Relaxed crystal structures

MnCo2In8 (Cmmm), relaxed in r2SCAN:
{"group": "Cmmm", "cell": {"a": 8.933, "b": 11.799, "c": 4.573}, "sites": [["Mn", "2a", 0, 0, 0], ["Co", "4i", 0, 0.2369, 0], ["In", "4j", 0, 0.1287, 0.5], ["In", "4j", 0, 0.3762, 0.5], ["In", "8p", 0.2334, 0.3742, 0]]}

MnCo2Al8 (Cmmm), relaxed in r2SCAN:
{"group": "Cmmm", "cell": {"a": 8.146, "b": 10.619, "c": 4.147}, "sites": [["Mn", "2a", 0, 0, 0], ["Co", "4i", 0, 0.2433, 0], ["Al", "4j", 0, 0.1307, 0.5], ["Al", "4j", 0, 0.3766, 0.5], ["Al", "8p", 0.2384, 0.3736, 0]]}

MnCo2Al8 (Cmmm), no spin, relaxed in r2SCAN:
{"group": "Cmmm", "cell": {"a": 8.06, "b": 10.685, "c": 4.077}, "sites": [["Mn", "2a", 0, 0, 0], ["Co", "4i", 0, 0.2533, 0], ["Al", "4j", 0, 0.125, 0.5], ["Al", "4j", 0, 0.3747, 0.5], ["Al", "8p", 0.2473, 0.3748, 0]]}

TcCo2Ga8 (Cmmm), relaxed in r2SCAN:
{"group": "Cmmm", "cell": {"a": 8.148, "b": 10.868, "c": 4.064}, "sites": [["Tc", "2a", 0, 0, 0], ["Co", "4i", 0, 0.2568, 0], ["Ga", "4j", 0, 0.1376, 0.5], ["Ga", "4j", 0, 0.3846, 0.5], ["Ga", "8p", 0.2407, 0.3745, 0]]}

TcCo2In8 (Cmmm), relaxed in r2SCAN:
{"group": "Cmmm", "cell": {"a": 8.898, "b": 11.809, "c": 4.577}, "sites": [["Tc", "2a", 0, 0, 0], ["Co", "4i", 0, 0.2386, 0], ["In", "4j", 0, 0.1274, 0.5], ["In", "4j", 0, 0.3776, 0.5], ["In", "8p", 0.2349, 0.3752, 0]]}

CoIn4 (P4/mmm), relaxed in r2SCAN:
{"group": "P4/mmm", "cell": {"a": 4.415, "c": 5.985}, "sites": [["Co", "1a", 0, 0, 0], ["In", "4i", 0, 0.5, 0.2541]]}

CoIn4 (P4/mmm), no spin, relaxed in r2SCAN:
{"group": "P4/mmm", "cell": {"a": 4.394, "c": 5.914}, "sites": [["Co", "1a", 0, 0, 0], ["In", "4i", 0, 0.5, 0.2526]]}
